Relaxed crystal structures

NiGe3 (P-3m1), relaxed in r2SCAN:
{"group": "P-3m1", "cell": {"a": 4.001, "c": 4.78}, "sites": [["Ni", "1a", 0, 0, 0], ["Ge", "1b", 0, 0, 0.5], ["Ge", "2d", "1/3", "2/3", 0.1848]]}

NiGe3 (Cmce), relaxed in r2SCAN:
{"group": "Cmce", "cell": {"a": 15.274, "b": 5.709, "c": 5.734}, "sites": [["Ni", "8d", 0.0848, 0, 0], ["Ge", "8f", 0, 0.1585, 0.3418], ["Ge", "16g", 0.1687, 0.3287, 0.1768]]}

NiGe3 (R-3m), relaxed in r2SCAN:
{"group": "R-3m", "cell": {"a": 3.99, "c": 31.595}, "sites": [["Ni", "6c", 0, 0, 0.2864], ["Ge", "6c", 0, 0, 0.3632], ["Ge", "6c", 0, 0, 0.0753], ["Ge", "6c", 0, 0, 0.1536]]}

NiGe3 (P-1), relaxed in r2SCAN:
{"group": "P-1", "cell": {"a": 5.495, "b": 5.757, "c": 46.05, "alpha": 86.49, "beta": 92.79, "gamma": 90.13}, "sites": [["Ni", "2i", 0.0121, 0.1807, 0.0181], ["Ni", "2i", 0.5122, 0.3011, 0.0185], ["Ge", "2i", 0.1973, 0.5737, 0.0184], ["Ge", "2i", 0.6982, 0.9083, 0.0184], ["Ni", "2i", 0.518, 0.6622, 0.0546], ["Ni", "2i", 0.0176, 0.7823, 0.0553], ["Ge", "2i", 0.3272, 0.0562, 0.0552], ["Ge", "2i", 0.8358, 0.3879, 0.0554], ["Ni", "2i", 0.0436, 0.1459, 0.0933], ["Ni", "2i", 0.5436, 0.2657, 0.0909], ["Ge", "2i", 0.2296, 0.5344, 0.0915], ["Ge", "2i", 0.7243, 0.8736, 0.0913], ["Ni", "2i", 0.5436, 0.6312, 0.1289], ["Ni", "2i", 0.0429, 0.7512, 0.1256], ["Ge", "2i", 0.3759, 0.0143, 0.1288], ["Ge", "2i", 0.8446, 0.3563, 0.1293], ["Ni", "2i", 0.0791, 0.1077, 0.1597], ["Ni", "2i", 0.5549, 0.2245, 0.1681], ["Ge", "2i", 0.2343, 0.4982, 0.1629], ["Ge", "2i", 0.7969, 0.8232, 0.1673], ["Ge", "2i", 0.3003, 1.0493, 0.204], ["Ge", "2i", 0.7262, 0.4778, 0.203], ["Ge", "2i", 0.0311, 0.2576, 0.2353], ["Ge", "2i", 0.5144, 0.7383, 0.2346], ["Ge", "2i", 0.2751, 0.494, 0.2677], ["Ge", "2i", 0.7847, 0.9835, 0.2649], ["Ge", "2i", 0.5462, 0.2206, 0.2966], ["Ge", "2i", 0.039, 0.7272, 0.2984], ["Ge", "2i", 0.3077, 0.9613, 0.3286], ["Ge", "2i", 0.8032, 0.4558, 0.3287], ["Ge", "2i", 0.0695, 0.1946, 0.3598], ["Ge", "2i", 0.5667, 0.6921, 0.3597], ["Ge", "2i", 0.3301, 0.4291, 0.3912], ["Ge", "2i", 0.8313, 0.9274, 0.3908], ["Ge", "2i", 0.5938, 0.1625, 0.422], ["Ge", "2i", 0.0928, 0.6635, 0.4222], ["Ge", "2i", 0.3563, 0.8983, 0.4533], ["Ge", "2i", 0.8558, 0.3974, 0.4533], ["Ge", "2i", 0.1188, 0.1329, 0.4844], ["Ge", "2i", 0.6185, 0.6323, 0.4844]]}

Ni2Ge (P63/mmc), no spin, relaxed in r2SCAN:
{"group": "P6_3/mmc", "cell": {"a": 3.979, "c": 5.034}, "sites": [["Ni", "2a", 0, 0, 0], ["Ni", "2d", "1/3", "2/3", 0.75], ["Ge", "2c", "1/3", "2/3", 0.25]]}

NiGe3 (P-3m1), relaxed in r2SCAN:
{"group": "P-3m1", "cell": {"a": 4.007, "c": 99.266}, "sites": [["Ni", "2d", "2/3", "1/3", 0.0165], ["Ni", "2c", 0, 0, 0.0496], ["Ni", "2d", "1/3", "2/3", 0.0828], ["Ni", "2d", "2/3", "1/3", 0.1158], ["Ni", "2c", 0, 0, 0.1488], ["Ni", "2d", "1/3", "2/3", 0.1818], ["Ni", "2d", "2/3", "1/3", 0.2151], ["Ni", "2c", 0, 0, 0.2482], ["Ni", "2d", "1/3", "2/3", 0.2811], ["Ni", "2d", "2/3", "1/3", 0.3129], ["Ge", "2d", "1/3", "2/3", 0.0083], ["Ge", "2c", 0, 0, 0.0248], ["Ge", "2d", "2/3", "1/3", 0.0413], ["Ge", "2d", "1/3", "2/3", 0.0579], ["Ge", "2c", 0, 0, 0.0744], ["Ge", "2d", "2/3", "1/3", 0.091], ["Ge", "2d", "1/3", "2/3", 0.1075], ["Ge", "2c", 0, 0, 0.124], ["Ge", "2d", "2/3", "1/3", 0.1406], ["Ge", "2d", "1/3", "2/3", 0.1571], ["Ge", "2c", 0, 0, 0.1736], ["Ge", "2d", "2/3", "1/3", 0.1903], ["Ge", "2d", "1/3", "2/3", 0.2067], ["Ge", "2c", 0, 0, 0.2234], ["Ge", "2d", "2/3", "1/3", 0.2398], ["Ge", "2d", "1/3", "2/3", 0.2563], ["Ge", "2c", 0, 0, 0.273], ["Ge", "2d", "2/3", "1/3", 0.289], ["Ge", "2d", "1/3", "2/3", 0.3066], ["Ge", "2c", 0, 0, 0.3221], ["Ge", "2c", 0, 0, 0.3471], ["Ge", "2d", "2/3", "1/3", 0.3553], ["Ge", "2d", "2/3", "1/3", 0.3801], ["Ge", "2d", "1/3", "2/3", 0.3884], ["Ge", "2d", "1/3", "2/3", 0.4131], ["Ge", "2c", 0, 0, 0.4214], ["Ge", "2c", 0, 0, 0.4461], ["Ge", "2d", "2/3", "1/3", 0.4544], ["Ge", "2d", "2/3", "1/3", 0.4794], ["Ge", "2c", 0, 0, 0.4877]]}

NiGe3 (C2/m), relaxed in r2SCAN:
{"group": "C2/m", "cell": {"a": 13.11, "b": 3.865, "c": 50.506, "beta": 92.91}, "sites": [["Ni", "4i", 0.9083, 0, 0.0395], ["Ni", "4i", 0.1029, 0, 0.0465], ["Ni", "4i", 0.7133, 0, 0.0327], ["Ni", "4i", 0.7232, 0, 0.1187], ["Ni", "4i", 0.9189, 0, 0.1251], ["Ni", "4i", 0.529, 0, 0.1118], ["Ni", "4i", 0.5385, 0, 0.1984], ["Ni", "4i", 0.7342, 0, 0.2087], ["Ni", "4i", 0.3395, 0, 0.1886], ["Ge", "4i", 0.3076, 0, 0.0539], ["Ge", "4i", 0.5086, 0, 0.025], ["Ge", "4i", 0.1229, 0, 0.133], ["Ge", "4i", 0.325, 0, 0.104], ["Ge", "4i", 0.9364, 0, 0.21], ["Ge", "4i", 0.1407, 0, 0.1833], ["Ge", "4i", 0.1718, 0, 0.003], ["Ge", "4i", 0.9879, 0, 0.082], ["Ge", "4i", 0.803, 0, 0.161], ["Ge", "4i", 0.6102, 0, 0.2418], ["Ge", "4i", 0.644, 0, 0.0762], ["Ge", "4i", 0.4616, 0, 0.1553], ["Ge", "4i", 0.2962, 0, 0.2329], ["Ge", "4i", 0.1227, 0, 0.2719], ["Ge", "4i", 0.863, 0, 0.3065], ["Ge", "4i", 0.5982, 0, 0.3408], ["Ge", "4i", 0.3336, 0, 0.3754], ["Ge", "4i", 0.0692, 0, 0.4098], ["Ge", "4i", 0.8047, 0, 0.4442], ["Ge", "4i", 0.5402, 0, 0.4787], ["Ge", "4i", 0.3077, 0, 0.2814], ["Ge", "4i", 0.0457, 0, 0.3147], ["Ge", "4i", 0.7821, 0, 0.3491], ["Ge", "4i", 0.5178, 0, 0.3835], ["Ge", "4i", 0.2532, 0, 0.418], ["Ge", "4i", 0.9887, 0, 0.4524], ["Ge", "4i", 0.7242, 0, 0.4869]]}

NiGe3 (P-3m1), relaxed in r2SCAN:
{"group": "P-3m1", "cell": {"a": 3.976, "c": 106.326}, "sites": [["Ni", "2d", "2/3", "1/3", 0.0159], ["Ni", "2d", "1/3", "2/3", 0.0282], ["Ni", "2d", "2/3", "1/3", 0.0405], ["Ni", "2d", "1/3", "2/3", 0.0723], ["Ni", "2d", "2/3", "1/3", 0.0845], ["Ni", "2d", "1/3", "2/3", 0.0972], ["Ni", "2d", "2/3", "1/3", 0.1286], ["Ni", "2c", 0, 0, 0.16], ["Ni", "2d", "2/3", "1/3", 0.1727], ["Ni", "2c", 0, 0, 0.1849], ["Ge", "2d", "1/3", "2/3", 0.0064], ["Ge", "2c", 0, 0, 0.0283], ["Ge", "2d", "1/3", "2/3", 0.0501], ["Ge", "2d", "2/3", "1/3", 0.0627], ["Ge", "2c", 0, 0, 0.0848], ["Ge", "2d", "2/3", "1/3", 0.1063], ["Ge", "2d", "1/3", "2/3", 0.1201], ["Ge", "2c", 0, 0, 0.1374], ["Ge", "2d", "2/3", "1/3", 0.1512], ["Ge", "2d", "1/3", "2/3", 0.1749], ["Ge", "2d", "2/3", "1/3", 0.1949], ["Ge", "2d", "2/3", "1/3", 0.2179], ["Ge", "2d", "1/3", "2/3", 0.2256], ["Ge", "2d", "1/3", "2/3", 0.2487], ["Ge", "2c", 0, 0, 0.2566], ["Ge", "2c", 0, 0, 0.2797], ["Ge", "2d", "2/3", "1/3", 0.2875], ["Ge", "2d", "2/3", "1/3", 0.3106], ["Ge", "2d", "1/3", "2/3", 0.3184], ["Ge", "2d", "1/3", "2/3", 0.3415], ["Ge", "2c", 0, 0, 0.3493], ["Ge", "2c", 0, 0, 0.3724], ["Ge", "2d", "2/3", "1/3", 0.3802], ["Ge", "2d", "2/3", "1/3", 0.4033], ["Ge", "2d", "1/3", "2/3", 0.4112], ["Ge", "2d", "1/3", "2/3", 0.4343], ["Ge", "2c", 0, 0, 0.4421], ["Ge", "2c", 0, 0, 0.4652], ["Ge", "2d", "2/3", "1/3", 0.473], ["Ge", "2d", "2/3", "1/3", 0.4961]]}

NiGe3 (P-1), relaxed in r2SCAN:
{"group": "P-1", "cell": {"a": 6.902, "b": 6.845, "c": 35.327, "alpha": 88.1, "beta": 89.01, "gamma": 59.8}, "sites": [["Ni", "2i", 0.0274, 0.1937, 0.0007], ["Ni", "2i", 0.5267, 0.1953, 0.0006], ["Ni", "2i", 0.0277, 0.6858, 0.0739], ["Ni", "2i", 0.53, 0.679, 0.0738], ["Ni", "2i", 0.4693, 0.292, 0.0755], ["Ni", "2i", 0.9726, 0.2921, 0.0766], ["Ni", "2i", 0.4928, 0.7642, 0.1468], ["Ni", "2i", 0.9675, 0.7846, 0.1479], ["Ni", "2i", 0.029, 0.1725, 0.1501], ["Ni", "2i", 0.5147, 0.1672, 0.1495], ["Ge", "2i", 0.333, 0.579, 0.0287], ["Ge", "2i", 0.8351, 0.5775, 0.0288], ["Ge", "2i", 0.3307, 0.0767, 0.0457], ["Ge", "2i", 0.8317, 0.0789, 0.0459], ["Ge", "2i", 0.1725, 0.8968, 0.1033], ["Ge", "2i", 0.6664, 0.9009, 0.1014], ["Ge", "2i", 0.1595, 0.4081, 0.1217], ["Ge", "2i", 0.6619, 0.3925, 0.1214], ["Ge", "2i", 0.852, 0.5473, 0.1815], ["Ge", "2i", 0.3341, 0.5532, 0.1799], ["Ge", "2i", 0.3322, 0.0345, 0.1916], ["Ge", "2i", 0.8125, 0.0795, 0.1903], ["Ge", "2i", 0.3303, 0.8986, 0.2569], ["Ge", "2i", 0.6899, 0.1906, 0.256], ["Ge", "2i", 0.978, 0.537, 0.2505], ["Ge", "2i", 0.6731, 0.8646, 0.2815], ["Ge", "2i", 0.9981, 0.2105, 0.2836], ["Ge", "2i", 0.3283, 0.5399, 0.2674], ["Ge", "2i", 0.671, 0.8564, 0.3504], ["Ge", "2i", 1.0006, 0.1946, 0.3518], ["Ge", "2i", 0.3343, 0.5271, 0.3425], ["Ge", "2i", 1.0088, 0.8474, 0.3718], ["Ge", "2i", 0.3362, 0.195, 0.3716], ["Ge", "2i", 0.658, 0.5232, 0.3723], ["Ge", "2i", 1.0043, 0.8402, 0.4413], ["Ge", "2i", 0.3355, 0.1793, 0.4412], ["Ge", "2i", 0.664, 0.5107, 0.4419], ["Ge", "2i", 0.332, 0.8423, 0.4653], ["Ge", "2i", 0.6689, 0.1697, 0.4652], ["Ge", "2i", 0.9995, 0.5056, 0.4652]]}

NiGe3 (P21), relaxed in r2SCAN:
{"group": "P2_1", "cell": {"a": 5.743, "b": 5.474, "c": 45.895, "beta": 86.69}, "sites": [["Ni", "2a", 0.9388, 0.0009, 0.0004], ["Ge", "2a", 0.3351, 0.1872, 0.0002], ["Ni", "2a", 0.4228, 0.4925, 0.0367], ["Ni", "2a", 0.5424, 0.9917, 0.0376], ["Ge", "2a", 0.8167, 0.3089, 0.0369], ["Ge", "2a", 0.1504, 0.805, 0.0367], ["Ni", "2a", 0.9064, 0.0001, 0.073], ["Ni", "2a", 0.0252, 0.505, 0.074], ["Ge", "2a", 0.2963, 0.1911, 0.0738], ["Ge", "2a", 0.6328, 0.6826, 0.0741], ["Ni", "2a", 0.3881, 0.4903, 0.1116], ["Ni", "2a", 0.5122, 0.9925, 0.109], ["Ge", "2a", 0.7835, 0.3018, 0.1106], ["Ge", "2a", 0.1171, 0.8103, 0.1109], ["Ni", "2a", 0.8802, 0.0044, 0.1477], ["Ni", "2a", -0.0168, 0.4899, 0.1474], ["Ge", "2a", 0.2836, 0.1964, 0.1493], ["Ge", "2a", 0.6024, 0.6941, 0.1474], ["Ni", "2a", 0.4837, 0.9722, 0.1848], ["Ge", "2a", 0.7972, 0.2757, 0.1901], ["Ge", "2a", 0.1439, 0.7661, 0.1784], ["Ge", "2a", 0.1391, 0.1289, 0.2183], ["Ge", "2a", 0.6177, 0.6528, 0.2164], ["Ge", "2a", 0.3677, 0.3925, 0.2495], ["Ge", "2a", 0.8785, 0.8651, 0.2496], ["Ge", "2a", 0.0985, 0.6188, 0.2824], ["Ge", "2a", 0.6051, 0.1254, 0.2795], ["Ge", "2a", 0.8323, 0.3685, 0.3127], ["Ge", "2a", 0.3395, 0.8785, 0.3118], ["Ge", "2a", 0.0728, 0.1226, 0.3437], ["Ge", "2a", 0.571, 0.6256, 0.3435], ["Ge", "2a", 0.3065, 0.3757, 0.3748], ["Ge", "2a", 0.8087, 0.872, 0.3749], ["Ge", "2a", 0.0427, 0.6233, 0.4064], ["Ge", "2a", 0.5436, 0.1245, 0.4059], ["Ge", "2a", 0.7781, 0.3732, 0.4375], ["Ge", "2a", 0.2794, 0.8745, 0.4374], ["Ge", "2a", 0.0145, 0.1236, 0.4687], ["Ge", "2a", 0.5142, 0.6242, 0.4687], ["Ge", "2a", 0.2496, 0.3738, 0.5]]}

NiGe3 (Pnma), relaxed in r2SCAN:
{"group": "Pnma", "cell": {"a": 6.503, "b": 3.782, "c": 11.066}, "sites": [["Ni", "4c", 0.1357, 0.25, 0.5172], ["Ge", "4c", 0.238, 0.25, 0.9151], ["Ge", "4c", 0.3713, 0.25, 0.6788], ["Ge", "4c", 0.4569, 0.25, 0.1684]]}

NiGe2 (Fm-3m), no spin, relaxed in r2SCAN:
{"group": "Fm-3m", "cell": {"a": 5.682}, "sites": [["Ni", "4a", 0, 0, 0], ["Ge", "8c", 0.25, 0.25, 0.25]]}

NiGe3 (P-3m1), relaxed in r2SCAN:
{"group": "P-3m1", "cell": {"a": 3.993, "c": 101.839}, "sites": [["Ni", "2d", "2/3", "1/3", 0.0162], ["Ni", "2c", 0, 0, 0.0488], ["Ni", "2d", "1/3", "2/3", 0.0815], ["Ni", "2c", 0, 0, 0.0947], ["Ni", "2d", "1/3", "2/3", 0.1078], ["Ni", "2c", 0, 0, 0.1406], ["Ni", "2d", "2/3", "1/3", 0.1733], ["Ni", "2d", "1/3", "2/3", 0.2058], ["Ni", "2c", 0, 0, 0.2379], ["Ni", "2d", "2/3", "1/3", 0.2691], ["Ge", "2d", "1/3", "2/3", 0.008], ["Ge", "2c", 0, 0, 0.0245], ["Ge", "2d", "2/3", "1/3", 0.0404], ["Ge", "2d", "1/3", "2/3", 0.0575], ["Ge", "2c", 0, 0, 0.0721], ["Ge", "2d", "2/3", "1/3", 0.0948], ["Ge", "2c", 0, 0, 0.1173], ["Ge", "2d", "1/3", "2/3", 0.1319], ["Ge", "2d", "2/3", "1/3", 0.1491], ["Ge", "2c", 0, 0, 0.1649], ["Ge", "2d", "1/3", "2/3", 0.1815], ["Ge", "2d", "2/3", "1/3", 0.1975], ["Ge", "2c", 0, 0, 0.2137], ["Ge", "2d", "1/3", "2/3", 0.23], ["Ge", "2d", "2/3", "1/3", 0.2458], ["Ge", "2c", 0, 0, 0.2629], ["Ge", "2d", "1/3", "2/3", 0.2782], ["Ge", "2d", "1/3", "2/3", 0.3025], ["Ge", "2d", "2/3", "1/3", 0.3106], ["Ge", "2d", "2/3", "1/3", 0.3348], ["Ge", "2c", 0, 0, 0.3429], ["Ge", "2c", 0, 0, 0.367], ["Ge", "2d", "1/3", "2/3", 0.3751], ["Ge", "2d", "1/3", "2/3", 0.3993], ["Ge", "2d", "2/3", "1/3", 0.4074], ["Ge", "2d", "2/3", "1/3", 0.4315], ["Ge", "2c", 0, 0, 0.4396], ["Ge", "2c", 0, 0, 0.4637], ["Ge", "2d", "1/3", "2/3", 0.4718], ["Ge", "2d", "1/3", "2/3", 0.4959]]}

NiGe3 (R-3m), relaxed in r2SCAN:
{"group": "R-3m", "cell": {"a": 3.987, "c": 183.734}, "sites": [["Ni", "6c", 0, 0, 0.0269], ["Ni", "6c", 0, 0, 0.081], ["Ni", "6c", 0, 0, 0.2449], ["Ni", "6c", 0, 0, 0.2703], ["Ni", "6c", 0, 0, 0.3244], ["Ni", "6c", 0, 0, 0.3783], ["Ge", "6c", 0, 0, 0.0135], ["Ge", "6c", 0, 0, 0.0404], ["Ge", "6c", 0, 0, 0.0678], ["Ge", "6c", 0, 0, 0.106], ["Ge", "6c", 0, 0, 0.1194], ["Ge", "6c", 0, 0, 0.142], ["Ge", "6c", 0, 0, 0.1554], ["Ge", "6c", 0, 0, 0.2321], ["Ge", "6c", 0, 0, 0.2574], ["Ge", "6c", 0, 0, 0.2838], ["Ge", "6c", 0, 0, 0.3109], ["Ge", "6c", 0, 0, 0.3378], ["Ge", "6c", 0, 0, 0.3649], ["Ge", "6c", 0, 0, 0.3917], ["Ge", "6c", 0, 0, 0.4212], ["Ge", "6c", 0, 0, 0.4573], ["Ge", "6c", 0, 0, 0.4707], ["Ge", "6c", 0, 0, 0.4933]]}

NiGe3 (P-3m1), no spin, relaxed in r2SCAN:
{"group": "P-3m1", "cell": {"a": 4.001, "c": 100.473}, "sites": [["Ni", "2d", "2/3", "1/3", 0.0164], ["Ni", "2c", 0, 0, 0.0492], ["Ni", "2d", "1/3", "2/3", 0.082], ["Ni", "2d", "2/3", "1/3", 0.1147], ["Ni", "2c", 0, 0, 0.1474], ["Ni", "2d", "1/3", "2/3", 0.1802], ["Ni", "2d", "2/3", "1/3", 0.2131], ["Ni", "2c", 0, 0, 0.2459], ["Ni", "2d", "1/3", "2/3", 0.2788], ["Ni", "2c", 0, 0, 0.2923], ["Ge", "2d", "1/3", "2/3", 0.0081], ["Ge", "2c", 0, 0, 0.0246], ["Ge", "2d", "2/3", "1/3", 0.0409], ["Ge", "2d", "1/3", "2/3", 0.0574], ["Ge", "2c", 0, 0, 0.0737], ["Ge", "2d", "2/3", "1/3", 0.0902], ["Ge", "2d", "1/3", "2/3", 0.1065], ["Ge", "2c", 0, 0, 0.1229], ["Ge", "2d", "2/3", "1/3", 0.1393], ["Ge", "2d", "1/3", "2/3", 0.1557], ["Ge", "2c", 0, 0, 0.172], ["Ge", "2d", "2/3", "1/3", 0.1885], ["Ge", "2d", "1/3", "2/3", 0.2047], ["Ge", "2c", 0, 0, 0.2214], ["Ge", "2d", "2/3", "1/3", 0.2375], ["Ge", "2d", "1/3", "2/3", 0.2546], ["Ge", "2c", 0, 0, 0.2696], ["Ge", "2d", "2/3", "1/3", 0.2913], ["Ge", "2c", 0, 0, 0.3156], ["Ge", "2d", "1/3", "2/3", 0.3244], ["Ge", "2d", "1/3", "2/3", 0.3488], ["Ge", "2d", "2/3", "1/3", 0.3571], ["Ge", "2d", "2/3", "1/3", 0.3816], ["Ge", "2c", 0, 0, 0.3898], ["Ge", "2c", 0, 0, 0.4143], ["Ge", "2d", "1/3", "2/3", 0.4225], ["Ge", "2d", "1/3", "2/3", 0.4469], ["Ge", "2d", "2/3", "1/3", 0.4551], ["Ge", "2d", "2/3", "1/3", 0.4796], ["Ge", "2c", 0, 0, 0.4878]]}
